Relaxed structures from a DFT study of one NH3 molecule on free-standing graphene with a six-atom hole (one ring) whose 6 rim atoms each carry one H

They can include metastable forms, forms that only their symmetry keeps from distorting, and reference structures, such as a clean host or a free molecule. Many lattices were held, and may come from another functional. Learned potentials proposed many of the starting structures, and made any amorphous part.

A sheet (66 C, 9 H and 1 N atoms), relaxed in r2SCAN+rVV10:
76
Lattice="14.7365 0 0 -7.3683 12.7622 0 0 0 14" pbc="T T F"
C 3.688 0.723 5.845
C 6.146 0.709 5.845
C 8.592 0.709 5.845
C 11.051 0.723 5.845
C 2.502 1.445 5.849
C 4.918 1.422 5.844
C 7.369 1.416 5.844
C 9.82 1.422 5.844
C 12.236 1.444 5.849
H 0.001 1.811 5.827
C 2.47 2.832 5.844
C 4.915 2.837 5.843
C 7.369 2.84 5.843
C 9.824 2.837 5.843
C 12.268 2.832 5.845
C 0.001 2.889 5.833
C 3.691 3.548 5.843
C 6.146 3.548 5.843
C 8.592 3.548 5.843
C 11.047 3.547 5.843
C -1.217 3.555 5.843
C 1.218 3.555 5.843
C -1.226 4.97 5.849
C 1.228 4.97 5.849
C 3.687 4.968 5.845
C 6.144 4.961 5.843
C 8.594 4.961 5.843
C 11.051 4.968 5.845
C -2.459 5.677 5.85
C 2.46 5.677 5.849
C 4.911 5.673 5.844
C 7.369 5.667 5.843
C 9.827 5.673 5.844
C 4.91 7.086 5.846
C 7.369 7.088 5.844
C 9.828 7.086 5.846
C 3.683 7.794 5.85
C 6.142 7.793 5.844
C 8.596 7.793 5.844
C 3.678 9.215 5.85
C 6.151 9.208 5.846
C 8.586 9.208 5.846
C -4.899 9.931 5.845
C 4.899 9.931 5.845
C -4.866 11.318 5.836
C -2.451 11.34 5.85
C 2.452 11.34 5.85
C 4.867 11.318 5.837
H -5.8 11.857 5.831
H 5.801 11.857 5.833
C -3.681 12.04 5.844
C 3.682 12.04 5.845
C -1.222 12.054 5.85
C 1.223 12.054 5.849
H 1.569 0.906 5.871
H 13.17 0.905 5.871
C 0.001 5.674 5.851
C -2.457 7.089 5.852
C 0.001 7.096 5.853
C 2.459 7.089 5.851
C -3.682 7.795 5.85
C -1.224 7.801 5.853
C 1.225 7.801 5.853
C -3.678 9.215 5.85
C -1.223 9.215 5.853
C 1.224 9.215 5.853
C -2.454 9.926 5.851
C 0 9.923 5.853
C 2.455 9.925 5.851
C 7.369 9.874 5.85
H 7.369 10.952 5.873
C 0.001 11.347 5.851
N 0 0.001 7.781
H 0.074 0.938 8.169
H -6.594 12.232 8.172
H 6.521 12.36 8.173

A sheet (66 C, 9 H and 1 N atoms), relaxed in r2SCAN+rVV10:
76
Lattice="14.7365 0 0 -7.3683 12.7622 0 0 0 14" pbc="T T F"
C 3.688 0.722 5.832
C 6.146 0.707 5.837
C 8.592 0.707 5.838
C 11.05 0.721 5.839
H 1.569 0.905 5.828
H 13.169 0.903 5.839
C 2.502 1.444 5.827
C 4.918 1.421 5.836
C 7.369 1.414 5.838
C 9.82 1.421 5.84
C 12.236 1.443 5.835
C 2.47 2.83 5.833
C 4.915 2.836 5.837
C 7.369 2.838 5.839
C 9.824 2.836 5.84
C 12.268 2.83 5.838
C 0.001 2.887 5.837
C 3.691 3.546 5.836
C 6.146 3.546 5.839
C 8.592 3.547 5.84
C 11.047 3.546 5.84
C -1.217 3.553 5.837
C 1.218 3.553 5.834
C -1.226 4.968 5.835
C 1.228 4.968 5.834
C 3.687 4.967 5.837
C 6.144 4.96 5.839
C 8.594 4.96 5.84
C 11.051 4.966 5.839
C -2.459 5.675 5.836
C 0.001 5.673 5.834
C 2.46 5.675 5.835
C 4.911 5.672 5.839
C 7.369 5.665 5.84
C 9.827 5.672 5.839
C -2.457 7.088 5.835
C 0.001 7.094 5.834
C 2.459 7.088 5.835
C 4.91 7.085 5.838
C 7.369 7.087 5.839
C 9.828 7.084 5.838
C -3.681 7.793 5.835
C -1.224 7.8 5.834
C 1.225 7.8 5.834
C 3.683 7.793 5.836
C 6.142 7.791 5.839
C 8.596 7.791 5.838
C -3.677 9.213 5.834
C -1.222 9.213 5.833
C 1.224 9.213 5.834
C 3.679 9.213 5.836
C 6.151 9.207 5.837
C 8.587 9.206 5.836
C -4.898 9.929 5.835
C -2.454 9.924 5.833
C 0.001 9.921 5.834
C 2.455 9.924 5.835
C 4.9 9.929 5.838
C 7.369 9.872 5.833
H 7.369 10.95 5.836
C -4.866 11.317 5.835
C -2.45 11.339 5.833
C 0.001 11.345 5.835
C 2.452 11.339 5.836
C 4.867 11.316 5.842
H -5.8 11.855 5.85
C -3.681 12.038 5.833
C 3.682 12.038 5.839
C -1.222 12.053 5.834
C 1.223 12.053 5.836
H 0.002 1.81 5.853
H 5.8 11.856 5.859
N 0.009 0.003 7.779
H 0.943 0.123 8.163
H 14.179 0.75 8.173
H 7.018 11.899 8.173

A sheet (66 C, 9 H and 1 N atoms), relaxed in r2SCAN+rVV10:
76
Lattice="14.7365 0 0 -7.3683 12.7622 0 0 0 14" pbc="T T F"
H 0.847 0.39 5.832
H 13.962 0.532 5.825
H 7.283 11.82 5.841
N 7.362 12.759 6.222
C 6.144 0.709 8.146
C 8.589 0.709 8.148
C 4.915 1.423 8.147
C 7.366 1.417 8.145
C 9.817 1.423 8.148
H -0.002 1.811 8.124
C 4.912 2.838 8.145
C 7.366 2.841 8.142
C 9.821 2.838 8.146
C -0.002 2.889 8.148
C 3.688 3.549 8.147
C 6.143 3.549 8.142
C 8.589 3.549 8.143
C 11.045 3.548 8.148
C 3.684 4.969 8.147
C 6.141 4.962 8.142
C 8.591 4.962 8.143
C 11.048 4.969 8.147
C 4.908 5.674 8.145
C 7.366 5.667 8.143
C 9.824 5.674 8.145
C 4.907 7.087 8.148
C 7.366 7.089 8.146
C 9.826 7.087 8.147
C 6.139 7.793 8.149
C 8.593 7.794 8.148
C -4.869 11.319 8.15
H -5.803 11.858 8.129
H 5.798 11.858 8.132
C 3.685 0.724 8.153
C 11.048 0.723 8.156
H 1.566 0.907 8.166
H 13.166 0.906 8.172
C 2.5 1.446 8.161
C 12.233 1.445 8.165
C 2.467 2.833 8.152
C 12.266 2.833 8.154
C -1.22 3.555 8.152
C 1.215 3.555 8.152
C -1.229 4.97 8.153
C 1.225 4.971 8.153
C -2.462 5.677 8.151
C -0.002 5.675 8.153
C 2.457 5.677 8.151
C -2.46 7.09 8.152
C -0.002 7.097 8.153
C 2.456 7.09 8.153
C -3.684 7.795 8.151
C -1.227 7.802 8.153
C 1.223 7.802 8.154
C 3.68 7.795 8.152
C -3.68 9.216 8.154
C -1.225 9.215 8.153
C 1.221 9.215 8.154
C 3.676 9.216 8.155
C 6.149 9.209 8.157
C 8.584 9.208 8.156
C -4.901 9.932 8.154
C -2.457 9.926 8.153
C -0.002 9.924 8.153
C 2.452 9.926 8.155
C 4.897 9.932 8.156
C 7.366 9.874 8.167
H 7.366 10.952 8.175
C -2.453 11.341 8.153
C -0.002 11.347 8.152
C 2.449 11.341 8.155
C 4.865 11.319 8.154
C -3.684 12.041 8.152
C 3.679 12.04 8.156
C -1.225 12.055 8.151
C 1.221 12.055 8.152
